Relaxed structures from a DFT study of these cases:
- tetrakis(tert-butoxo)hafnium adsorbed on a full inhibitor layer of bis(dimethylamino)dimethylsilane (bound by SiMe2(NMe2)2 + H* → SiC4H12N* + C2H7N; 1.7 per nm²) on amorphous HfO2 with 6.7 OH per nm²
- the reaction O-H* + Hf(OtBu)4 → O-Hf(OtBu)3* + tBuOH (Hf(OtBu)4 = tetrakis(tert-butoxo)hafnium) at a full inhibitor layer of bis(dimethylamino)dimethylsilane (bound by SiMe2(NMe2)2 + H* → SiC4H12N* + C2H7N; 1.7 per nm²) on amorphous HfO2 with 6.7 OH per nm²
- the reaction O-[C4H12NSi]* + Hf(OtBu)4 → O-Hf(OtBu)3* + [C4H12NSi]OtBu (Hf(OtBu)4 = tetrakis(tert-butoxo)hafnium) at a full inhibitor layer of bis(dimethylamino)dimethylsilane (bound by SiMe2(NMe2)2 + H* → SiC4H12N* + C2H7N; 1.7 per nm²) on amorphous HfO2 with 6.7 OH per nm²
- tetrakis(tert-butoxo)hafnium adsorbed on a full inhibitor layer of bis(dimethylamino)dimethylsilane (bound by SiMe2(NMe2)2 + H* → SiC4H12N* + C2H7N; 1.7 per nm²), less one molecule per cell, on amorphous HfO2 with 6.7 OH per nm²
- the reaction O-H* + Hf(OtBu)4 → O-Hf(OtBu)3* + tBuOH (Hf(OtBu)4 = tetrakis(tert-butoxo)hafnium) at a full inhibitor layer of bis(dimethylamino)dimethylsilane (bound by SiMe2(NMe2)2 + H* → SiC4H12N* + C2H7N; 1.7 per nm²), less one molecule per cell, on amorphous HfO2 with 6.7 OH per nm²
- the reaction O-[C4H12NSi]* + Hf(OtBu)4 → O-Hf(OtBu)3* + [C4H12NSi]OtBu (Hf(OtBu)4 = tetrakis(tert-butoxo)hafnium) at a full inhibitor layer of bis(dimethylamino)dimethylsilane (bound by SiMe2(NMe2)2 + H* → SiC4H12N* + C2H7N; 1.7 per nm²), less one molecule per cell, on amorphous HfO2 with 6.7 OH per nm²

They can include metastable forms and reference structures, such as a clean host or a free molecule. Learned potentials proposed many of the starting structures, and made any amorphous part.

A slab (C20H61Hf29NO67Si), relaxed in r2SCAN+rVV10 with the first 49 atoms held:
179
Lattice="11.0452 0 0 -0.3012 10.8186 0 0 0 32.5" pbc="T T F"
H 3.936 6.808 6
O 4.147 7.473 6.655
H 0.503 1.544 7.021
H 2.618 3.776 7.005
O 1.034 0.885 7.479
O 1.971 3.436 7.627
H 6.892 8.544 7.691
O 1.544 9.102 7.869
O 9.528 8.735 8.066
Hf 3.057 7.979 8.209
H 4.377 10.627 8.22
O 2.018 6.307 8.3
O 4.565 9.685 8.312
O 6.901 8.257 8.61
Hf -0.088 9.996 8.559
O 10.165 4.413 8.75
Hf 2.333 1.742 8.914
O 4.261 1.958 8.916
Hf 1.026 4.792 8.981
H 6.879 6.044 8.958
O 9.872 0.572 9.287
O 6.962 5.309 9.578
O 7.571 2.533 9.751
Hf 8.725 8.243 9.782
O 1.72 0.124 9.932
Hf 5.617 9.168 10.042
O 1.548 3.061 10.13
Hf 8.717 4.309 10.109
O 3.958 7.954 10.117
Hf 5.618 2.347 10.356
O 9.403 6.454 10.389
O 10.53 9.066 10.431
O 5.564 0.263 10.567
Hf 8.797 1.012 10.78
O 7.66 9.826 10.836
O 0.983 5.385 10.872
O 5.046 4.194 10.951
O 6.887 7.56 10.973
O 9.74 2.813 11.216
Hf 6.206 5.764 11.69
O 1.466 8.172 11.661
Hf 0.733 10.249 11.7
Hf -0.152 6.857 11.828
Hf 0.517 3.438 11.92
O 7.726 4.499 11.956
O 4.279 2.079 12.061
O 6.846 1.814 12.203
Hf 3.387 7.977 12.179
O 5.192 9.052 12.168
O 9.972 0.178 12.256
O 4.188 6.132 12.345
O 1.009 1.491 12.358
Hf 5.169 0.307 12.64
O 10.275 5.049 12.588
O 2.783 10.182 12.564
Hf 7.379 8.682 12.747
Hf 4.042 3.959 12.821
O 9.405 8.107 12.803
O 2.068 4.039 13.126
O 6.759 6.883 13.474
O 6.727 10.463 13.455
Hf 7.468 3.168 13.586
O 5.8 4.337 13.639
O 0.444 9.906 13.728
O 0.385 6.882 13.931
Hf 10.776 1.065 13.987
O -0.069 3.158 14.172
O 8.857 1.766 14.29
O 3.004 8.087 14.269
O 4.196 10.816 14.544
Hf 10.239 5.16 14.567
O 3.83 2.754 14.736
Hf 10.151 8.609 14.741
Hf 2.262 10.052 14.741
O 6.506 1.88 14.945
O 8.283 4.716 14.857
O 7.913 8.754 14.875
H 5.695 5.018 15.043
Hf 7.887 0.173 15.114
O 1.517 1.221 15.1
Hf 1.858 3.303 15.064
O 3.249 5.236 15.121
Hf 7.463 6.673 15.392
O 9.599 10.528 15.382
Hf 1.898 6.797 15.452
O 9.494 6.841 15.621
O 0.774 5.025 15.769
Hf 4.828 1.487 15.904
O 5.789 5.497 15.939
O 1.005 8.644 15.861
O 3.362 0.02 16.705
O 6.538 0.113 16.71
Hf 4.062 4.883 16.914
O 2.54 3.406 17.048
H 6.034 10.066 17.081
H 2.635 0.342 17.249
H 10.829 3.146 17.157
O 7.009 7.423 17.225
O 5.085 3.024 17.257
O 2.708 6.424 17.38
H 7.663 8.027 17.59
H 9.776 8.03 17.623
H 1.962 3.718 17.805
H -0.086 9.319 17.84
H 10.032 4.559 17.868
C 10.319 3.52 18.046
H 7.701 4.248 17.959
H 5.668 3.112 18.112
H 9.425 2.914 18.189
C 10.117 8.811 18.308
H 1.331 1.734 18.506
H 3.235 8.426 18.48
H 5.564 8.884 18.462
H 9.312 9.538 18.466
H 4.52 10.341 18.554
H 6.749 5.494 18.746
C 7.264 4.545 18.916
O 1.285 4.314 19.106
O 4.146 5.117 19.121
C 5.116 9.631 19.129
H 7.647 1.895 19.167
H 10.885 1.284 19.337
C 0.185 3.412 19.264
C 0.689 1.969 19.358
N 6.331 3.521 19.39
Hf 2.087 6.129 19.434
O 0.476 7.192 19.394
O 3.254 8.139 19.404
H 8.07 4.715 19.635
H 8.912 6.745 19.563
C 10.523 8.171 19.63
H 5.923 10.172 19.624
H 3.71 2.074 19.756
C 6.982 2.332 19.92
C 4.262 8.915 20.146
H 0.867 9.759 20.053
H 6.23 1.583 20.169
Si 4.908 4.156 20.222
H 5.659 7.299 20.225
H 1.246 1.795 20.279
C 9.303 7.495 20.252
H 8.513 8.227 20.437
C 10.493 3.774 20.54
H 10.127 4.8 20.487
C 0.041 9.25 20.549
H 2.966 10.613 20.467
C 3.838 2.705 20.639
H 9.651 3.102 20.707
H 7.573 2.543 20.821
H 10.319 9.991 20.789
H 2.852 3.07 20.924
C 5.09 7.919 20.919
C 3.529 9.885 21.052
H 9.556 7.014 21.197
H 0.128 3.689 21.388
O 2.353 5.998 21.393
H 4.23 2.1 21.458
H 6.457 5.598 21.533
H 4.442 7.281 21.511
H 0.411 8.821 21.479
H 5.786 8.435 21.584
H 2.836 9.353 21.701
H 4.245 10.426 21.675
C 5.631 4.922 21.759
H 6.043 4.087 22.338
H 4.923 5.444 22.394
H -0.088 5.576 22.408
H 1.685 3.775 22.75
H 0.338 7.271 22.661
C 2.022 5.919 22.772
C 0.545 6.251 22.98
H 3.34 4.232 23.161
H 2.681 7.934 23.22
C 2.293 4.504 23.287
H 3.917 6.707 23.534
C 2.849 6.919 23.583
H 0.28 6.163 24.036
H 2.045 4.434 24.349
H 2.551 6.883 24.633

A slab (C16H51Hf29NO66Si), relaxed in r2SCAN+rVV10 with the first 49 atoms held:
164
Lattice="11.0452 0 0 -0.3012 10.8186 0 0 0 32.5" pbc="T T F"
H 3.936 6.808 6
O 4.147 7.473 6.655
H 0.503 1.544 7.021
H 2.618 3.776 7.005
O 1.034 0.885 7.479
O 1.971 3.436 7.627
H 6.892 8.544 7.691
O 1.544 9.102 7.869
O 9.528 8.735 8.066
Hf 3.057 7.979 8.209
H 4.377 10.627 8.22
O 2.018 6.307 8.3
O 4.565 9.685 8.312
O 6.901 8.257 8.61
Hf -0.088 9.996 8.559
O 10.165 4.413 8.75
Hf 2.333 1.742 8.914
O 4.261 1.958 8.916
Hf 1.026 4.792 8.981
H 6.879 6.044 8.958
O 9.872 0.572 9.287
O 6.962 5.309 9.578
O 7.571 2.533 9.751
Hf 8.725 8.243 9.782
O 1.72 0.124 9.932
Hf 5.617 9.168 10.042
O 1.548 3.061 10.13
Hf 8.717 4.309 10.109
O 3.958 7.954 10.117
Hf 5.618 2.347 10.356
O 9.403 6.454 10.389
O 10.53 9.066 10.431
O 5.564 0.263 10.567
Hf 8.797 1.012 10.78
O 7.66 9.826 10.836
O 0.983 5.385 10.872
O 5.046 4.194 10.951
O 6.887 7.56 10.973
O 9.74 2.813 11.216
Hf 6.206 5.764 11.69
O 1.466 8.172 11.661
Hf 0.733 10.249 11.7
Hf -0.152 6.857 11.828
Hf 0.517 3.438 11.92
O 7.726 4.499 11.956
O 4.279 2.079 12.061
O 6.846 1.814 12.203
Hf 3.387 7.977 12.179
O 5.192 9.052 12.168
O 9.961 0.169 12.264
O 0.992 1.483 12.348
O 4.179 6.12 12.341
Hf 5.158 0.304 12.632
O 10.288 5.042 12.591
O 2.789 10.181 12.553
Hf 7.382 8.695 12.741
Hf 4.039 3.973 12.826
O 9.408 8.1 12.794
O 2.074 3.96 13.14
O 6.748 6.892 13.459
O 6.707 10.464 13.476
Hf 7.491 3.146 13.589
O 5.812 4.31 13.623
O 0.451 9.914 13.73
O 0.403 6.871 13.922
Hf 10.782 1.061 13.989
O -0.07 3.156 14.2
O 8.862 1.74 14.277
O 3.015 8.114 14.26
O 4.469 0.087 14.526
Hf 10.255 5.16 14.575
Hf 10.163 8.61 14.735
O 8.304 4.709 14.823
Hf 2.268 10.08 14.751
O 3.875 2.834 14.932
H 5.776 4.946 14.93
O 7.929 8.76 14.852
O 6.553 1.886 15.03
O 3.23 5.243 15.029
Hf 7.891 0.153 15.133
O 1.546 1.228 15.085
Hf 1.852 3.31 15.107
Hf 7.471 6.677 15.357
Hf 1.936 6.809 15.425
O 9.61 10.523 15.397
O 9.495 6.844 15.606
O 0.767 5.032 15.821
O 5.85 5.415 15.853
O 0.987 8.638 15.854
Hf 4.875 1.446 15.992
O 6.513 0.006 16.722
O 3.121 10.776 16.692
Hf 4.154 4.802 16.795
H 5.957 9.949 17.044
O 2.498 3.47 17.123
O 6.917 7.456 17.127
O 2.892 6.493 17.26
H 2.812 0.062 17.428
O 5.095 2.957 17.385
H 7.528 8.097 17.502
H 8.156 3.45 17.632
H 10.388 7.781 17.633
H 1.919 3.843 17.805
H 7.525 5.094 17.8
H 0.806 9.809 17.799
H 5.776 3.158 18.128
H 10.762 3.73 18.416
C 7.857 4.217 18.355
H 9.205 8.789 18.5
C 10.009 8.055 18.615
H 0.813 2.383 18.79
O 4.567 5.347 18.807
C 0.53 9.978 18.84
H 8.732 4.501 18.949
H -0.287 10.703 18.866
H 9.593 7.162 19.085
C 0.106 3.097 19.218
N 6.769 3.723 19.203
H 7.572 1.788 19.293
Hf 2.631 6.486 19.294
H 7.318 6.733 19.368
O 1.18 7.748 19.449
H 1.374 10.394 19.396
C 0.087 8.651 19.455
H 10.32 2.531 19.642
O 1.748 4.785 19.644
Si 5.727 4.972 19.927
C 7.196 2.56 19.974
C 0.786 3.953 20.286
H 10.341 5.516 20.292
C 6.804 6.437 20.281
H 6.36 2.138 20.529
H 6.198 7.278 20.605
H 7.998 2.802 20.685
H 2.258 2.452 20.766
O 3.72 7.169 20.796
C 10.642 8.866 20.886
H 9.76 9.51 20.882
C 10.816 4.837 21.002
H 2.503 9.498 21.009
H 7.547 6.211 21.052
H 4.256 9.735 21.052
H 4.451 3.25 21.151
C 1.505 3.051 21.283
H 10.364 7.913 21.341
C 4.95 4.183 21.418
H 10.043 4.234 21.484
H 0.362 9.34 21.502
C 3.393 9.388 21.626
H 0.797 2.373 21.766
H 4.197 4.852 21.834
H 0.269 5.436 21.767
C 3.589 7.92 21.997
H 2.001 3.645 22.052
H 5.686 3.967 22.197
H 1.491 7.438 22.176
H 5.708 8.254 22.365
H 3.288 10.015 22.514
C 2.394 7.382 22.783
C 4.854 7.773 22.843
H 5.094 6.72 23.001
H 2.569 6.338 23.055
H 2.23 7.951 23.701
H 4.707 8.242 23.818

A slab (C20H61Hf29NO67Si), relaxed in r2SCAN+rVV10 with the first 49 atoms held:
179
Lattice="11.0452 0 0 -0.3012 10.8186 0 0 0 32.5" pbc="T T F"
H 3.936 6.808 6
O 4.147 7.473 6.655
H 0.503 1.544 7.021
H 2.618 3.776 7.005
O 1.034 0.885 7.479
O 1.971 3.436 7.627
H 6.892 8.544 7.691
O 1.544 9.102 7.869
O 9.528 8.735 8.066
Hf 3.057 7.979 8.209
H 4.377 10.627 8.22
O 2.018 6.307 8.3
O 4.565 9.685 8.312
O 6.901 8.257 8.61
Hf -0.088 9.996 8.559
O 10.165 4.413 8.75
Hf 2.333 1.742 8.914
O 4.261 1.958 8.916
Hf 1.026 4.792 8.981
H 6.879 6.044 8.958
O 9.872 0.572 9.287
O 6.962 5.309 9.578
O 7.571 2.533 9.751
Hf 8.725 8.243 9.782
O 1.72 0.124 9.932
Hf 5.617 9.168 10.042
O 1.548 3.061 10.13
Hf 8.717 4.309 10.109
O 3.958 7.954 10.117
Hf 5.618 2.347 10.356
O 9.403 6.454 10.389
O 10.53 9.066 10.431
O 5.564 0.263 10.567
Hf 8.797 1.012 10.78
O 7.66 9.826 10.836
O 0.983 5.385 10.872
O 5.046 4.194 10.951
O 6.887 7.56 10.973
O 9.74 2.813 11.216
Hf 6.206 5.764 11.69
O 1.466 8.172 11.661
Hf 0.733 10.249 11.7
Hf -0.152 6.857 11.828
Hf 0.517 3.438 11.92
O 7.726 4.499 11.956
O 4.279 2.079 12.061
O 6.846 1.814 12.203
Hf 3.387 7.977 12.179
O 5.192 9.052 12.168
O 9.956 0.169 12.267
O 0.985 1.483 12.346
O 4.184 6.121 12.351
Hf 5.161 0.302 12.635
O 10.292 5.042 12.603
O 2.785 10.19 12.553
Hf 7.392 8.7 12.737
Hf 4.049 3.966 12.837
O 9.412 8.098 12.794
O 2.08 3.947 13.131
O 6.759 6.893 13.476
O 6.713 10.464 13.466
Hf 7.491 3.148 13.593
O 5.817 4.314 13.637
O 0.448 9.907 13.73
O 0.383 6.877 13.92
Hf 10.786 1.064 13.991
O -0.063 3.16 14.216
O 3.016 8.112 14.231
O 8.869 1.748 14.281
O 4.477 0.052 14.534
Hf 10.237 5.163 14.59
O 8.291 4.716 14.83
Hf 10.164 8.609 14.752
O 7.948 8.773 14.837
Hf 2.258 10.086 14.755
O 3.898 2.806 14.935
O 6.552 1.87 15.019
H 5.804 4.927 14.984
O 3.21 5.193 15.038
Hf 7.902 0.147 15.126
O 1.557 1.221 15.075
Hf 1.86 3.324 15.109
Hf 1.946 6.8 15.347
Hf 7.443 6.725 15.375
O 9.624 10.529 15.404
O 9.473 6.853 15.643
O 0.765 5.042 15.823
O 5.876 5.391 15.905
O 0.997 8.622 15.859
Hf 4.884 1.414 15.986
O 3.102 10.768 16.699
O 6.235 10.781 16.697
Hf 4.171 4.734 16.839
O 6.696 7.707 16.994
H 6.115 9.859 16.985
O 2.537 3.402 17.103
O 3.075 6.631 17.093
H 2.773 0.081 17.413
O 5.191 2.89 17.421
H 7.897 3.952 17.371
H 5.921 7.326 17.418
H 0.301 6.849 17.931
H 2.108 3.527 17.972
H 2.876 6.898 18.005
H 7.798 1.777 18.188
H 5.83 3.078 18.155
H 1.734 8.894 18.223
H 1.224 1.56 18.323
H 10.944 2.732 18.283
H 7.325 5.324 18.318
C 7.871 4.384 18.378
H 8.905 4.595 18.683
O 4.334 5.099 18.785
C 0.428 2.013 18.916
H 10.095 7.619 18.903
C -0.056 6.992 18.95
H 10.773 1.225 19.197
C 7.769 2.126 19.225
N 7.178 3.465 19.276
C 1.432 8.988 19.267
H 0.593 9.688 19.307
H 10.713 6.014 19.351
H 7.466 7.061 19.392
H 8.788 2.101 19.625
O 1.903 3.72 19.736
H 7.158 1.411 19.782
O 2.174 6.787 19.799
C 1.018 7.629 19.823
H 5.086 7.597 19.871
H 2.259 9.395 19.854
H 4.469 2.657 20.059
C 0.993 2.699 20.158
H 10.332 4.015 20.339
Hf 3.108 5.166 20.298
H 2.559 1.235 20.444
C 7.694 6.962 20.454
H 8.438 6.174 20.593
Si 6.491 3.861 20.835
H 8.148 7.9 20.783
C 5.356 7.695 20.925
C 1.742 1.682 21.013
C 5.024 2.726 21
C 10.925 3.347 20.967
O 5.88 5.389 20.981
H 5.698 8.717 21.097
H 1.07 0.883 21.335
H 5.333 1.709 21.255
C 6.447 6.695 21.282
C 0.543 7.758 21.265
H 10.698 8.388 21.322
H 10.26 2.589 21.383
H 4.465 7.531 21.538
H 0.298 6.773 21.674
H 4.352 3.05 21.797
H 0.304 3.923 21.79
H 2.159 2.164 21.9
H 1.327 8.205 21.88
H 8.024 2.469 22.18
C 7.678 3.504 22.235
H 8.562 4.143 22.235
O 3 5.102 22.258
C 6.786 6.771 22.766
H 7.617 6.111 23.015
H 7.075 7.791 23.027
H 7.17 3.629 23.194
H 5.927 6.493 23.373
H 0.786 5.149 23.729
C 2.949 5.132 23.668
H 2.23 7.164 23.73
H 1.498 3.526 23.779
H 5.045 4.625 23.834
H 3.991 7.031 23.804
H 3.956 3.238 23.979
C 1.61 4.554 24.127
C 3.056 6.581 24.139
C 4.09 4.291 24.239
H 1.541 4.558 25.217
H 3.016 6.642 25.229
H 4.126 4.368 25.328

A slab (C12H40Hf29O66), relaxed in r2SCAN+rVV10 with the first 49 atoms held:
147
Lattice="11.0452 0 0 -0.3012 10.8186 0 0 0 32.5" pbc="T T F"
H 3.936 6.808 6
O 4.147 7.473 6.655
H 0.503 1.544 7.021
H 2.618 3.776 7.005
O 1.034 0.885 7.479
O 1.971 3.436 7.627
H 6.892 8.544 7.691
O 1.544 9.102 7.869
O 9.528 8.735 8.066
Hf 3.057 7.979 8.209
H 4.377 10.627 8.22
O 2.018 6.307 8.3
O 4.565 9.685 8.312
O 6.901 8.257 8.61
Hf -0.088 9.996 8.559
O 10.165 4.413 8.75
Hf 2.333 1.742 8.914
O 4.261 1.958 8.916
Hf 1.026 4.792 8.981
H 6.879 6.044 8.958
O 9.872 0.572 9.287
O 6.962 5.309 9.578
O 7.571 2.533 9.751
Hf 8.725 8.243 9.782
O 1.72 0.124 9.932
Hf 5.617 9.168 10.042
O 1.548 3.061 10.13
Hf 8.717 4.309 10.109
O 3.958 7.954 10.117
Hf 5.618 2.347 10.356
O 9.403 6.454 10.389
O 10.53 9.066 10.431
O 5.564 0.263 10.567
Hf 8.797 1.012 10.78
O 7.66 9.826 10.836
O 0.983 5.385 10.872
O 5.046 4.194 10.951
O 6.887 7.56 10.973
O 9.74 2.813 11.216
Hf 6.206 5.764 11.69
O 1.466 8.172 11.661
Hf 0.733 10.249 11.7
Hf -0.152 6.857 11.828
Hf 0.517 3.438 11.92
O 7.726 4.499 11.956
O 4.279 2.079 12.061
O 6.846 1.814 12.203
Hf 3.387 7.977 12.179
O 5.192 9.052 12.168
O 9.952 0.162 12.265
O 0.976 1.477 12.336
O 4.176 6.111 12.338
O 2.79 10.18 12.549
Hf 5.164 0.302 12.635
O 10.295 5.036 12.594
Hf 7.388 8.696 12.74
Hf 4.037 3.997 12.79
O 9.406 8.091 12.788
O 2.093 3.875 13.151
O 6.738 6.884 13.474
O 6.705 10.459 13.474
Hf 7.479 3.131 13.61
O 5.78 4.264 13.648
O 0.446 9.898 13.726
O 0.382 6.873 13.915
Hf 10.786 1.061 13.987
O -0.072 3.157 14.227
O 3.016 8.103 14.232
O 8.865 1.737 14.268
O 4.451 0.098 14.529
Hf 10.225 5.155 14.578
O 8.277 4.708 14.811
Hf 10.16 8.595 14.75
O 7.947 8.762 14.83
Hf 2.247 10.083 14.751
H 5.81 4.877 15.011
O 3.192 5.169 15.032
Hf 7.917 0.131 15.131
O 1.567 1.218 15.056
O 6.558 1.85 15.055
O 3.91 2.843 15.25
Hf 1.849 3.32 15.156
Hf 7.425 6.701 15.375
Hf 1.94 6.793 15.363
O 9.632 10.52 15.392
O 9.458 6.84 15.626
O 0.749 5.053 15.814
O 5.885 5.328 15.932
O 0.997 8.61 15.861
Hf 4.935 1.314 16.065
O 3.086 10.721 16.692
O 6.255 10.692 16.694
Hf 4.168 4.598 16.803
O 6.659 7.727 16.941
H 6.189 9.755 16.969
O 3.067 6.559 17.111
O 2.371 3.476 17.206
H 2.762 0.044 17.409
H 6.067 7.272 17.548
O 5.14 2.763 17.551
H 10.56 3.862 17.793
H 1.797 3.908 17.869
H 10.821 6.333 17.948
H 3.119 7.165 17.868
H 4.321 9.232 18.325
H 5.37 2.933 18.467
H 1.728 9.385 18.632
O 4.425 4.982 18.77
C 10.329 3.804 18.859
H 9.244 3.853 18.974
C 10.576 6.293 19.01
H 9.498 6.441 19.114
H 10.678 2.843 19.244
O 1.375 4.813 19.437
C 4.447 9.378 19.4
H 0.044 7.113 19.518
C -0.043 4.954 19.601
H 4.638 10.44 19.573
H 5.319 8.812 19.736
C 1.955 9.66 19.666
H 2.095 10.744 19.735
O 3.008 7.537 19.843
Hf 3.084 5.606 19.991
C 3.199 8.914 20.144
H 1.092 9.387 20.277
C 10.691 4.887 21.092
H 5.133 3.019 21.238
H 9.616 4.967 21.27
H 0.001 3.944 21.511
H 0.139 5.708 21.621
C 3.376 9.063 21.65
O 3.533 5.053 21.778
H 6.078 4.348 21.925
H 3.52 10.111 21.921
H 4.246 8.494 21.986
H 2.818 2.533 22.092
C 5.359 3.56 22.16
H 2.494 8.688 22.172
C 4.081 4.164 22.735
H 5.819 2.865 22.865
C 3.05 3.074 23.013
H 2.128 3.515 23.392
H 3.425 2.359 23.748
H 5.097 5.756 23.783
C 4.38 4.962 24
H 3.464 5.418 24.378
H 4.797 4.319 24.777
